Relaxed structures from a DFT study of a C dangling bond (backed by three Si) near the interface of SiO2 on the polar faces of 4H-SiC (model 2)

They can include metastable forms and reference structures, such as a clean host or a free molecule. Learned potentials proposed many of the starting structures, and made any amorphous part.

A periodic cell (C182H15O124Si238, net moment 1 μB), relaxed in HSE06:
559
Lattice="10.6704 11.089 0 -11.524 11.089 0 -0.5752 0.4311 25.8088" pbc="T T T"
C -2.284 4.263 0.747
C 2.791 5.807 0.731
C -4.025 10.176 0.676
C 7.072 10.177 0.675
C -6.979 10.985 0.692
C 4.119 10.984 0.694
C -9.937 11.712 0.688
C 1.16 11.713 0.693
C -1.844 12.409 0.671
C 9.25 12.407 0.669
C -7.837 13.961 0.712
C 3.26 13.961 0.716
C -2.707 15.351 0.744
C -5.705 16.162 0.707
C 5.391 16.162 0.708
C 2.364 16.894 0.734
C -0.19 6.514 0.789
C -3.142 7.256 0.786
C -6.137 7.998 0.769
C 4.96 7.999 0.767
C 1.958 8.74 0.788
C -0.998 9.477 0.788
C -4.84 13.155 0.78
C 6.257 13.156 0.783
C 0.274 14.654 0.82
C -0.614 17.599 0.786
C -3.568 18.345 0.783
C 1.532 19.829 0.787
C -1.426 20.565 0.788
C 0.695 3.566 0.971
Si 0.276 1.812 1.349
Si -7.418 9.232 1.323
Si 3.679 9.232 1.324
Si -2.293 10.699 1.306
Si 8.803 10.697 1.306
Si -8.259 12.228 1.347
Si 2.839 12.227 1.349
Si -6.123 14.406 1.33
Si 4.973 14.406 1.333
Si 2.414 4.082 1.387
Si -0.607 4.795 1.417
Si -3.555 5.528 1.356
Si 4.51 6.292 1.354
Si 1.523 7.027 1.394
Si -1.447 7.761 1.389
Si -4.436 8.466 1.379
Si 6.661 8.466 1.376
Si -10.391 9.991 1.351
Si 0.706 9.993 1.352
Si -5.272 11.442 1.359
Si 5.825 11.442 1.36
Si -0.145 12.916 1.355
Si -3.131 13.633 1.355
Si 7.966 13.633 1.358
Si 1.974 15.166 1.391
Si -1.019 15.871 1.413
Si -3.979 16.616 1.354
Si 4.082 17.38 1.355
Si 1.097 18.116 1.393
Si -1.873 18.847 1.388
C -3.574 5.527 3.25
C 4.527 6.276 3.247
C -7.415 9.251 3.228
C 3.682 9.251 3.229
C 0.696 9.991 3.246
C -2.31 10.709 3.216
C 8.786 10.707 3.215
C -5.278 11.442 3.246
C 5.819 11.442 3.247
C -8.26 12.204 3.239
C 2.837 12.204 3.24
C -0.156 12.921 3.247
C -3.135 13.655 3.246
C 7.961 13.655 3.248
C -6.127 14.419 3.228
C 4.969 14.419 3.231
C -3.998 16.615 3.248
C 4.099 17.364 3.248
C 0.27 21.078 3.244
C 0.268 1.826 3.252
C 2.41 4.066 3.276
C -0.596 4.801 3.298
C 1.543 7.021 3.274
C -1.441 7.757 3.273
C -4.429 8.489 3.263
C 6.669 8.489 3.261
C 1.977 15.153 3.271
C -1.015 15.883 3.287
C 1.116 18.109 3.272
C -1.867 18.844 3.271
Si 0.695 3.56 3.882
Si -2.301 4.292 3.887
Si 2.827 5.79 3.889
Si -0.162 6.53 3.898
Si -3.147 7.256 3.879
Si -6.142 8.006 3.864
Si 4.955 8.006 3.863
Si 1.974 8.757 3.869
Si -1.013 9.489 3.863
Si -4.002 10.214 3.87
Si 7.095 10.213 3.87
Si -6.988 10.964 3.867
Si 4.109 10.964 3.868
Si -9.968 11.7 3.878
Si 1.128 11.703 3.878
Si -1.864 12.425 3.866
Si 9.231 12.423 3.868
Si -4.85 13.176 3.86
Si 6.246 13.176 3.862
Si -7.83 13.924 3.878
Si 3.265 13.925 3.878
Si 0.269 14.648 3.89
Si -2.724 15.38 3.883
Si -5.709 16.135 3.869
Si 5.386 16.135 3.87
Si 2.398 16.876 3.888
Si -0.587 17.614 3.894
Si -3.573 18.344 3.878
Si 1.547 19.844 3.868
Si -1.44 20.576 3.861
C -6.144 8 5.747
C 4.953 8 5.747
C -1.009 9.488 5.749
C -3.998 10.224 5.75
C 7.099 10.224 5.75
C -4.857 13.182 5.747
C 6.24 13.182 5.749
C -1.435 20.576 5.747
C 0.697 3.563 5.772
C -2.298 4.294 5.767
C 2.826 5.781 5.767
C -0.153 6.523 5.773
C -3.145 7.253 5.759
C 1.972 8.75 5.753
C -6.992 10.966 5.752
C 4.105 10.966 5.753
C -9.971 11.704 5.765
C 1.125 11.705 5.765
C -1.859 12.435 5.751
C 9.237 12.434 5.752
C -7.837 13.918 5.767
C 3.259 13.919 5.767
C 0.27 14.652 5.776
C -2.723 15.383 5.764
C -5.712 16.129 5.754
C 5.385 16.129 5.755
C 2.399 16.869 5.766
C -0.58 17.611 5.771
C -3.571 18.342 5.757
C 1.545 19.839 5.753
Si 1.979 2.336 6.404
Si -1.01 3.068 6.399
Si 4.108 4.555 6.401
Si 1.123 5.289 6.407
Si -1.857 6.017 6.384
Si -4.859 6.764 6.374
Si 6.238 6.764 6.373
Si 3.241 7.508 6.377
Si 0.267 8.252 6.391
Si -2.714 8.988 6.367
Si 8.384 8.987 6.367
Si -5.713 9.728 6.367
Si 5.384 9.728 6.367
Si -8.695 10.47 6.394
Si 2.401 10.47 6.394
Si -0.584 11.207 6.394
Si 10.513 11.207 6.393
Si -3.57 11.958 6.371
Si 7.527 11.957 6.372
Si -6.557 12.687 6.394
Si 4.539 12.687 6.395
Si 1.553 13.424 6.406
Si -1.438 14.157 6.4
Si -4.431 14.903 6.396
Si 6.665 14.902 6.398
Si 3.681 15.644 6.402
Si 0.696 16.378 6.408
Si -2.284 17.106 6.383
Si 2.814 18.596 6.377
Si -0.16 19.34 6.389
C -2.713 8.987 8.246
C -5.714 9.725 8.248
C 5.383 9.725 8.248
C -3.14 20.076 8.245
C -1.008 3.071 8.296
C -4.005 3.819 8.296
C 1.125 5.288 8.305
C -1.844 6.008 8.262
C -4.857 6.761 8.257
C 3.228 7.501 8.254
C 0.266 8.249 8.285
C -8.698 10.47 8.288
C 2.399 10.47 8.288
C -11.685 11.206 8.289
C -0.588 11.207 8.29
C -3.567 11.973 8.251
C 7.53 11.973 8.251
C -6.556 12.688 8.292
C 4.541 12.688 8.292
C -9.545 13.425 8.3
C 1.552 13.425 8.301
C -1.435 14.16 8.296
C -4.431 14.908 8.295
C -7.418 15.645 8.299
C 3.679 15.645 8.299
C 0.699 16.377 8.305
C -2.27 17.096 8.261
C -5.284 17.85 8.256
C 2.801 18.59 8.254
C -0.161 19.337 8.284
Si -3.124 7.24 8.83
Si -6.166 7.986 8.837
Si 4.931 7.986 8.837
Si -3.994 10.245 8.821
Si 7.103 10.245 8.821
Si -3.55 18.329 8.83
Si -1.439 1.352 8.917
Si 0.697 3.566 8.931
Si -2.292 4.3 8.92
Si -5.287 5.05 8.924
Si 2.826 5.789 8.932
Si -0.153 6.523 8.921
Si -9.126 8.741 8.906
Si 1.972 8.742 8.907
Si -1.017 9.477 8.903
Si -6.983 10.956 8.898
Si 4.114 10.956 8.899
Si -9.98 11.701 8.92
Si 1.117 11.701 8.921
Si -1.866 12.441 8.918
Si -4.848 13.184 8.919
Si 6.249 13.184 8.92
Si -7.838 13.92 8.925
Si 3.26 13.92 8.926
Si 0.27 14.655 8.932
Si -2.718 15.389 8.92
Si -5.714 16.139 8.923
Si 2.399 16.878 8.932
Si -0.58 17.612 8.921
Si -1.443 20.565 8.902
C -3.115 7.231 10.674
C -6.177 7.973 10.687
C 4.92 7.973 10.687
C -3.99 10.252 10.663
C 7.108 10.252 10.663
C -3.542 18.32 10.673
C -1.441 1.348 10.816
C 0.694 3.571 10.824
C -2.297 4.303 10.817
C -5.292 5.046 10.826
C 2.825 5.795 10.839
C -0.152 6.529 10.821
C -9.117 8.746 10.794
C 1.98 8.746 10.795
C -1.016 9.472 10.794
C -6.977 10.953 10.784
C 4.12 10.953 10.785
C -9.985 11.703 10.811
C 1.112 11.703 10.812
C -1.868 12.437 10.816
C -4.842 13.18 10.82
C 6.255 13.18 10.82
C -7.838 13.921 10.815
C 3.26 13.921 10.816
C 0.268 14.66 10.825
C -2.724 15.392 10.817
C -5.718 16.135 10.826
C 2.398 16.884 10.839
C -0.579 17.618 10.821
C -1.443 20.561 10.793
Si -4.429 8.488 11.095
Si 6.668 8.488 11.095
Si -0.593 4.804 11.449
Si -3.578 5.562 11.412
Si -1.462 7.745 11.417
Si -7.392 9.215 11.4
Si 3.705 9.215 11.401
Si -10.4 9.968 11.428
Si 0.698 9.968 11.428
Si -2.315 10.697 11.397
Si 8.783 10.697 11.397
Si -5.255 11.433 11.397
Si 5.842 11.433 11.398
Si -8.265 12.185 11.415
Si 2.832 12.185 11.416
Si -1.02 15.893 11.449
Si -4.005 16.651 11.412
Si -1.889 18.834 11.417
Si 0.257 1.853 11.464
Si -2.709 2.579 11.477
Si 2.403 4.065 11.464
Si -6.564 6.29 11.468
Si 4.533 6.29 11.467
Si 1.553 7.045 11.474
Si -0.169 12.942 11.465
Si -3.136 13.668 11.478
Si -6.129 14.4 11.466
Si 4.969 14.4 11.467
Si 1.976 15.154 11.465
Si 1.126 18.133 11.474
C -4.434 8.478 12.818
C 6.663 8.477 12.817
C -0.607 4.819 13.337
C -3.595 5.598 13.307
C -1.496 7.745 13.347
C -7.344 9.208 13.302
C 3.753 9.208 13.303
C -10.397 9.965 13.321
C 0.7 9.965 13.322
C -2.337 10.662 13.292
C 8.761 10.662 13.292
C -5.226 11.401 13.303
C 5.871 11.401 13.303
C -8.255 12.17 13.294
C 2.842 12.17 13.296
C -1.033 15.908 13.337
C -4.022 16.686 13.307
C -1.923 18.834 13.347
C 0.242 1.864 13.385
C -2.697 2.582 13.416
C 2.407 4.069 13.364
C -6.554 6.302 13.449
C 4.543 6.302 13.449
C 1.55 7.085 13.393
C -0.185 12.952 13.386
C -3.125 13.671 13.416
C -6.122 14.377 13.388
C 4.976 14.377 13.389
C 1.981 15.158 13.365
C 1.123 18.174 13.393
Si -3.325 7.429 13.833
Si -4.055 9.971 13.815
Si 7.042 9.971 13.815
Si -6.935 10.942 13.835
Si 4.162 10.942 13.836
Si -3.752 18.518 13.833
Si -5.895 8.067 13.855
Si 5.202 8.067 13.855
Si -1.027 9.458 13.869
Si -9.981 11.702 13.906
Si 1.116 11.702 13.907
Si -7.854 13.881 13.948
Si -1.454 20.547 13.87
Si 0.676 3.61 13.988
Si -2.324 4.372 13.958
Si -5.261 5.042 13.952
Si 2.796 5.813 14.028
Si -0.183 6.548 13.951
Si -9.048 8.83 14.006
Si 2.049 8.83 14.007
Si -1.879 12.351 13.996
Si 9.219 12.351 13.995
Si -4.824 13.111 13.977
Si 6.274 13.11 13.978
Si 3.244 13.881 13.95
Si 0.249 14.699 13.989
Si -2.75 15.461 13.958
Si -5.688 16.13 13.951
Si 2.369 16.902 14.029
Si -0.61 17.638 13.951
C -4.419 8.503 15.128
C 6.679 8.503 15.127
H -10.009 11.699 15.373
H 1.088 11.698 15.374
O -1.124 9.438 15.501
O -6.836 10.877 15.463
O 4.262 10.876 15.464
O -1.55 20.528 15.501
O 0.682 3.879 15.63
O -2.487 4.533 15.596
O -5.086 5.051 15.586
O -0.058 6.42 15.587
O -8.858 9.216 15.64
O 2.24 9.216 15.641
O -1.806 12.001 15.624
O 9.293 12.001 15.623
O -4.758 12.97 15.606
O 6.344 12.969 15.606
O -7.936 13.748 15.572
O 3.164 13.749 15.574
O 0.254 14.968 15.63
O -2.913 15.623 15.596
O -5.513 16.136 15.585
O -0.486 17.509 15.587
O 2.495 5.76 15.668
O 2.067 16.849 15.668
H -4.402 8.515 16.212
H 6.695 8.516 16.212
Si 1.003 5.369 16.251
Si 0.575 16.459 16.251
Si -3.783 4.831 16.53
Si -7.909 10.252 16.495
Si 3.188 10.252 16.497
Si -1.505 10.637 16.489
Si 9.594 10.638 16.49
Si -4.21 15.919 16.529
Si -7.951 13.103 17.043
Si 3.151 13.102 17.045
O -8.591 11.593 17.14
O 2.506 11.595 17.14
Si -4.934 13.209 17.192
Si 6.168 13.208 17.192
O -2.769 10.225 17.437
O 8.329 10.226 17.437
O -3.57 6.077 17.512
O -0.254 10.816 17.488
O -4.489 14.709 17.535
O 6.604 14.71 17.534
O -4.001 17.167 17.511
O -0.68 21.905 17.489
O -7.05 9.522 17.641
O 4.046 9.524 17.645
O -6.457 12.981 17.617
O 4.645 12.972 17.616
O 0.832 5.479 17.848
O 0.402 16.569 17.849
O -8.744 14.147 17.992
O 2.365 14.149 17.997
O -4.015 12.323 18.142
O 7.095 12.33 18.143
O -5.291 7.715 18.473
O 5.805 7.718 18.476
Si -3.173 11.115 18.74
Si 7.927 11.114 18.742
Si -6.591 8.579 18.848
O 0.754 1.815 18.896
Si -4.183 6.628 18.894
Si 4.504 8.581 18.852
O 0.331 12.909 18.883
Si -4.611 17.719 18.893
Si -11.357 11.45 18.966
Si -0.263 11.457 18.961
O -7.796 7.555 19.088
O 3.299 7.559 19.093
Si -9.578 13.854 19.344
Si 1.52 13.856 19.343
Si 0.564 5.404 19.446
Si 0.137 16.494 19.448
O -1.799 11.565 19.457
O 9.302 11.551 19.465
O -2.982 7.424 19.591
O -3.406 18.514 19.587
O -4.751 5.486 19.923
O -0.966 5.753 19.873
O -0.502 8.339 19.936
O -4.033 10.409 19.895
O 7.058 10.412 19.893
O -5.177 16.578 19.924
O -1.392 16.841 19.879
O -0.926 19.425 19.939
O 1.124 3.995 19.96
O -10.438 10.625 20.012
O 0.65 10.634 20.013
O 0.696 15.084 19.96
O -6.324 9.36 20.243
O 4.771 9.36 20.249
O 3.796 5.258 20.315
O 1.425 6.44 20.331
Si -1.583 7.192 20.319
O 3.37 16.345 20.319
O 1.001 17.529 20.33
Si -2.01 18.282 20.321
Si 3.002 6.657 20.381
O -6.195 11.909 20.396
O 4.892 11.91 20.388
O -8.582 13.202 20.425
O 2.508 13.203 20.431
Si 2.578 17.745 20.379
Si -5.387 10.57 20.758
Si 5.705 10.575 20.757
Si 0.181 9.42 20.939
Si -6.289 15.936 20.922
Si 4.81 15.933 20.924
Si -0.242 20.505 20.942
Si -7.162 12.956 21.14
Si 3.929 12.954 21.141
O -6.298 14.331 21.109
O 4.796 14.328 21.112
O -7.609 7.404 21.72
O 3.483 7.401 21.726
O 1.39 8.863 21.828
O 0.96 19.942 21.839
O -1.911 7.419 21.896
O -2.346 18.515 21.896
O -0.974 9.872 21.984
O -1.399 20.964 21.981
O -5.047 10.599 22.347
O 6.042 10.618 22.346
O -5.707 5.432 22.433
O -6.141 16.525 22.431
O -7.532 12.303 22.581
O 3.563 12.294 22.58
Si -8.403 8.423 22.668
Si 2.684 8.42 22.67
Si -1.751 8.741 22.825
Si -2.186 19.84 22.821
O -7.568 9.731 23.099
O 3.527 9.72 23.114
O -3.094 9.369 23.422
O 7.997 9.386 23.41
Si -4.088 10.623 23.648
Si 7.006 10.64 23.645
Si -8.006 11.189 23.642
Si 3.091 11.184 23.645
O -3.364 12.066 23.782
O 7.731 12.083 23.781
O -9.618 11.076 23.881
O 1.478 11.072 23.884
Si -6.023 15.801 23.864
Si 5.084 15.795 23.865
O -4.076 4.189 23.985
O 2.402 7.629 24.046
O -4.511 15.288 23.981
O -0.419 1.153 24.101
O 2.708 4.947 24.078
O -0.865 8.284 24.099
O -0.843 12.25 24.103
O -9.626 13.592 24.146
O -6.946 14.472 24.061
O 4.153 14.47 24.06
O 2.274 16.031 24.084
O 2.013 18.723 24.051
O -1.31 19.386 24.103
O -1.728 3.377 24.235
O -2.151 6.013 24.236
O 1.474 13.589 24.151
O -2.176 14.457 24.22
O -2.562 17.093 24.231
O 0.433 5.987 24.276
O 0.021 17.116 24.255
Si -1.809 1.806 24.612
Si -10.433 12.263 24.639
Si 0.667 12.258 24.644
Si -2.241 12.887 24.613
Si -2.705 4.578 24.716
Si 1.975 6.221 24.707
Si -8.456 14.569 24.675
Si 2.646 14.566 24.68
Si -3.139 15.667 24.712
Si 1.562 17.321 24.707
Si -0.848 6.816 24.771
Si -1.273 17.916 24.768
O -5.868 5.765 25.078
O -4.839 10.375 25.062
O 6.259 10.385 25.06
O -7.379 11.621 25.073
O 3.716 11.624 25.075
O -6.299 16.859 25.078
H -3.734 7.71 25.499
H -6.678 8.418 25.484
H 4.417 8.419 25.482
H 1.35 9.155 25.505
H -1.545 9.856 25.506
H -5.421 13.537 25.497
H 5.677 13.538 25.5
H -0.305 15.108 25.534
H -4.161 18.799 25.497
H 0.925 20.245 25.503
H -1.973 20.947 25.507
